Relaxed surfaces of CrTaO4 (I41md)

Miller indices refer to the conventional cell with roughly a = 6.6 Å, c = 6.0 Å. A slab's termination, or an adsorbate's site, needn't be the most stable one. Unless it was free, the lattice is the bulk crystal's, which may come from another functional.

A (100) slab with H added as an adsorbate (Cr12HO48Ta12), relaxed in RPBE with the first 44 atoms held:
73
Lattice="-0.8791 8.9983 0 -9.0413 0 0 0 0 24.2561" pbc="T T F"
O -5.977 3.385 6.217
O -1.896 7.884 6.217
O -8.038 1.103 6.304
O -3.957 5.603 6.304
O -5.422 0.862 7.334
Ta -6.974 2.279 7.321
O -8.544 3.686 7.33
O -1.341 5.361 7.334
Ta -2.893 6.778 7.321
O -4.463 8.186 7.33
O -1.576 1.352 7.376
O -3.47 3.064 7.383
O -6.536 5.851 7.376
O -8.43 7.563 7.383
Cr -1.481 3.364 7.538
Cr -4.967 4.487 7.484
Cr -6.441 7.863 7.538
Cr -0.886 8.987 7.484
Ta -3.477 1.143 7.716
Ta -8.437 5.642 7.716
O -6.041 3.313 8.845
O -1.96 7.812 8.845
O -8.048 1.091 8.883
O -3.967 5.59 8.883
O -1.454 3.378 9.517
O -6.414 7.878 9.517
O -3.492 1.125 9.595
O -8.453 5.624 9.595
O -1.023 0.899 10.878
Ta -7.961 1.185 10.878
O -6.018 1.314 10.878
Ta -2.364 2.373 10.878
O -8.029 3.131 10.878
Cr -5.99 3.365 10.878
O -3.963 3.566 10.878
Cr -0.44 4.494 10.878
O -5.983 5.398 10.878
Ta -3.88 5.684 10.878
O -1.937 5.813 10.878
Ta -7.324 6.873 10.878
O -3.948 7.63 10.878
Cr -1.909 7.865 10.878
O -8.923 8.065 10.878
Cr -5.4 8.994 10.878
O -3.495 1.127 12.173
O -1.453 3.377 12.224
O -8.448 5.619 12.172
O -6.415 7.878 12.223
O -8.031 1.107 12.924
O -6.04 3.307 12.933
O -3.954 5.599 12.908
O -1.959 7.807 12.935
Ta -3.476 1.129 14.051
Ta -8.444 5.635 14.051
Cr -0.933 8.93 14.227
Cr -1.482 3.347 14.269
Cr -4.943 4.509 14.308
Cr -6.448 7.852 14.269
O -1.581 1.317 14.395
Ta -6.91 2.343 14.367
O -3.484 3.046 14.404
O -6.543 5.828 14.409
O -8.454 7.546 14.386
O -5.44 0.875 14.454
O -8.519 3.663 14.458
O -1.335 5.355 14.465
Ta -2.902 6.758 14.473
O -4.46 8.185 14.468
O -3.948 5.605 15.522
O -8.05 1.078 15.552
O -5.994 3.357 15.588
O -1.899 7.871 15.574
H -8.188 0.983 16.504
